Relaxed surfaces of NaAlTe2 (Fdd2)

Miller indices refer to the conventional cell with roughly a = 10.9 Å, b = 9.5 Å, c = 9.8 Å. A slab's termination, or an adsorbate's site, needn't be the most stable one. Unless it was free, the lattice is the bulk crystal's, which may come from another functional.

A (100) slab (6 Al, 6 Na and 12 Te atoms), relaxed in r2SCAN+rVV10:
24
Lattice="6.8158 0 0 -0.1956 6.813 0 0 0 29.0601" pbc="T T F"
Te 6.251 0.976 7.238
Na 2.872 0.721 7.57
Te 2.447 4.14 8.02
Al 0.124 3.091 8.299
Te 5.78 4.202 10.293
Na 6.121 0.542 10.35
Al 3.26 3.5 10.443
Te 2.657 0.983 10.761
Te 2.53 4.408 12.794
Al 3.32 0.11 13.161
Na 6.2 3.895 13.281
Te 5.838 0.72 13.499
Te 2.43 0.72 15.561
Na 2.792 3.895 15.779
Al 6.728 0.11 15.899
Te 5.938 4.408 16.266
Te 6.065 0.983 18.299
Al 6.668 3.5 18.617
Na 2.713 0.542 18.71
Te 2.372 4.202 18.767
Al 3.531 3.091 20.761
Te 5.855 4.14 21.04
Na 6.28 0.721 21.49
Te 2.843 0.976 21.822

A (111) slab (12 Al, 12 Na and 24 Te atoms), relaxed in r2SCAN+rVV10 with the first 22 atoms held:
48
Lattice="6.8158 0 0 0.1956 12.8126 0 0 0 32.13" pbc="T T F"
Na 3.331 6.316 11.916
Na 6.837 12.723 11.916
Te 3.127 3.508 13.18
Te 6.633 9.914 13.18
Na 6.739 4.019 13.358
Na 3.429 10.425 13.358
Te 6.311 1.333 14.818
Te 3.001 7.739 14.818
Al 3.809 1.968 15.194
Al 0.499 8.375 15.194
Te 6.409 6.014 15.901
Te 3.099 12.421 15.901
Al 3.907 6.077 16.636
Al 0.597 12.483 16.636
Te 3.225 3.594 17.148
Te 6.731 10.001 17.148
Na 6.837 3.533 17.686
Na 3.527 9.939 17.686
Te 6.633 0.724 18.95
Te 3.323 7.13 18.95
Na 3.429 1.235 19.128
Na 0.119 7.642 19.128
Te 6.66 5.563 6.909
Na 0.492 2.604 7.229
Na 3.956 6.597 7.777
Te 2.831 4.013 8.992
Te 6.48 10.674 9.004
Al 0.328 4.85 9.299
Al 4.165 10.894 9.947
Te 2.915 8.684 10.05
Te 6.334 2.454 10.248
Al 0.393 8.917 10.845
Al 3.821 2.529 10.878
Te 2.917 0.01 11.17
Te 6.52 6.437 11.257
Te 6.445 4.901 20.531
Te 3.118 11.39 20.561
Al 3.943 5.449 21
Al 0.59 12.028 21.055
Al 4.086 9.181 21.377
Te 6.608 9.534 21.484
Te 3.014 3.112 21.594
Al 0.531 3.25 22.518
Te 3.345 7.226 22.878
Te 6.565 0.782 22.957
Na 6.871 6.858 23.166
Na 3.911 3.784 24.554
Te 0.249 4.352 24.799

A (131) slab (8 Al, 8 Na and 16 Te atoms), relaxed in r2SCAN+rVV10 with the first 13 atoms held:
32
Lattice="7.3028 0 0 4.7897 11.8853 0 0 0 26.357" pbc="T T F"
Na 8.224 10.289 11.038
Te 6.376 4.189 11.145
Te 5.996 0.04 11.576
Al 7.399 6.465 11.962
Te 9.904 7.232 12.121
Al 7.019 2.186 12.688
Te 2.222 2.825 13.142
Na 4.573 9.34 13.215
Na 4.194 5.062 13.941
Te 7.135 10.847 14.048
Te 6.755 6.698 14.479
Al 3.368 1.237 14.865
Te 5.873 2.005 15.024
Na 7.444 9.552 7.633
Te 3.162 5.291 8.154
Te 10.535 9.474 8.202
Na 7.406 5.251 8.47
Te 2.008 0.392 8.67
Al 4.686 11.231 9.449
Al 3.638 7.263 9.664
Na 3.276 2.958 10.203
Te 6.217 7.977 10.158
Al 7.92 8.897 15.598
Te 10.475 9.479 15.945
Al 4.77 7.548 16.564
Te 3.386 5.401 16.882
Te 2.906 1.297 17.402
Na 7.074 0.487 17.608
Al 4.667 3.199 17.573
Te 6.753 8.508 17.919
Na 7.772 5.493 18.037
Te 6.483 3.074 19.234

A (100) slab (8 Al, 8 Na and 16 Te atoms), relaxed in r2SCAN+rVV10 with the first 8 atoms held:
32
Lattice="6.8158 0 0 -0.1956 6.813 0 0 0 34.4856" pbc="T T F"
Te 2.805 0.361 15.548
Na 3.136 3.576 15.886
Al 0.108 6.518 15.886
Te 6.34 3.999 16.225
Te 6.437 0.592 18.261
Na 3.234 0.169 18.599
Al 0.206 3.112 18.599
Te 2.707 3.768 18.937
Te 6.627 0.582 7.236
Na 3.252 0.327 7.575
Te 2.823 3.742 8.04
Al 0.498 2.695 8.302
Na 6.489 0.144 10.347
Te 6.151 3.809 10.291
Al 3.633 3.1 10.467
Te 3.03 0.581 10.768
Te 2.932 3.997 12.834
Al 3.513 6.519 13.162
Na 6.598 3.474 13.259
Te 6.224 0.315 13.49
Te 6.127 3.721 20.995
Na 6.696 0.068 21.227
Al 3.61 3.113 21.324
Te 3.03 0.59 21.651
Te 2.932 3.987 23.717
Al 3.535 6.507 24.018
Na 6.392 3.55 24.139
Te 6.249 0.403 24.195
Al 0.4 6.102 26.184
Te 2.921 0.335 26.445
Na 3.154 3.733 26.911
Te 6.529 3.988 27.25
